Relaxed crystal structures

B5C2N5 (P3m1), relaxed in r2SCAN:
{"group": "P3m1", "cell": {"a": 2.546, "c": 12.531}, "sites": [["C", "1a", 0, 0, 0], ["C", "1b", "1/3", "2/3", 0.0388], ["B", "1b", "1/3", "2/3", 0.1701], ["N", "1c", "2/3", "1/3", 0.2125], ["B", "1c", "2/3", "1/3", 0.336], ["N", "1a", 0, 0, 0.3786], ["B", "1a", 0, 0, 0.5021], ["N", "1b", "1/3", "2/3", 0.5447], ["B", "1b", "1/3", "2/3", 0.6683], ["N", "1c", "2/3", "1/3", 0.7108], ["B", "1c", "2/3", "1/3", 0.8346], ["N", "1a", 0, 0, 0.8762]]}

Ta5CN4 (P-6m2), relaxed in r2SCAN:
{"group": "P-6m2", "cell": {"a": 2.958, "c": 14.39}, "sites": [["Ta", "2g", 0, 0, 0.0986], ["Ta", "2g", 0, 0, 0.2999], ["Ta", "1b", 0, 0, 0.5], ["C", "1c", "1/3", "2/3", 0], ["N", "2h", "1/3", "2/3", 0.2024], ["N", "2h", "1/3", "2/3", 0.4004]]}

Tc4CN (P-6m2), relaxed in r2SCAN:
{"group": "P-6m2", "cell": {"a": 2.83, "c": 9.689}, "sites": [["Tc", "2i", "2/3", "1/3", 0.1414], ["Tc", "2h", "1/3", "2/3", 0.3578], ["C", "1c", "1/3", "2/3", 0], ["N", "1f", "2/3", "1/3", 0.5]]}

HfW4C5 (R3m), relaxed in r2SCAN:
{"group": "R3m", "cell": {"a": 2.985, "c": 41.971}, "sites": [["Hf", "3a", 0, 0, 0], ["C", "3a", 0, 0, 0.3664], ["C", "3a", 0, 0, 0.4307], ["C", "3a", 0, 0, 0.4972], ["C", "3a", 0, 0, 0.564], ["C", "3a", 0, 0, 0.6299], ["W", "3a", 0, 0, 0.7299], ["W", "3a", 0, 0, 0.7971], ["W", "3a", 0, 0, 0.8642], ["W", "3a", 0, 0, 0.9313]]}

Tc3CN (P63mc), relaxed in r2SCAN:
{"group": "P6_3mc", "cell": {"a": 2.837, "c": 15.244}, "sites": [["Tc", "2b", "1/3", "2/3", 0], ["Tc", "2b", "1/3", "2/3", 0.1799], ["Tc", "2b", "1/3", "2/3", 0.3626], ["C", "2b", "1/3", "2/3", 0.5896], ["N", "2b", "1/3", "2/3", 0.774]]}

HfW4C5 (R-3m), relaxed in r2SCAN:
{"group": "R-3m", "cell": {"a": 2.998, "c": 41.133}, "sites": [["Hf", "3a", 0, 0, 0], ["C", "6c", 0, 0, 0.3679], ["C", "6c", 0, 0, 0.4335], ["C", "3b", 0, 0, 0.5], ["W", "6c", 0, 0, 0.7323], ["W", "6c", 0, 0, 0.8003]]}

HfW4C5 (R-3m), relaxed in r2SCAN:
{"group": "R-3m", "cell": {"a": 2.98, "c": 42.241}, "sites": [["Hf", "3a", 0, 0, 0], ["C", "6c", 0, 0, 0.3696], ["C", "6c", 0, 0, 0.4348], ["C", "3b", 0, 0, 0.5], ["W", "6c", 0, 0, 0.0682], ["W", "6c", 0, 0, 0.1346]]}

HfW4N5 (R-3m), relaxed in r2SCAN:
{"group": "R-3m", "cell": {"a": 2.894, "c": 43.153}, "sites": [["Hf", "3a", 0, 0, 0], ["N", "6c", 0, 0, 0.3717], ["N", "6c", 0, 0, 0.4343], ["N", "3b", 0, 0, 0.5], ["W", "6c", 0, 0, 0.7343], ["W", "6c", 0, 0, 0.1346]]}

WN (P63/mmc), relaxed in r2SCAN:
{"group": "P6_3/mmc", "cell": {"a": 2.86, "c": 5.752}, "sites": [["N", "2a", 0, 0, 0], ["W", "2c", "1/3", "2/3", 0.25]]}

HfW4C5 (P63/mmc), relaxed in r2SCAN:
{"group": "P6_3/mmc", "cell": {"a": 2.984, "c": 55.81}, "sites": [["C", "2a", 0, 0, 0], ["Hf", "4f", "1/3", "2/3", 0.0251], ["C", "4f", "1/3", "2/3", 0.5507], ["C", "4f", "1/3", "2/3", 0.5992], ["C", "4f", "1/3", "2/3", 0.6492], ["C", "4f", "1/3", "2/3", 0.6996], ["C", "2d", "1/3", "2/3", 0.75], ["W", "4e", 0, 0, 0.0734], ["W", "4e", 0, 0, 0.1239], ["W", "4e", 0, 0, 0.1744], ["W", "4e", 0, 0, 0.2248]]}
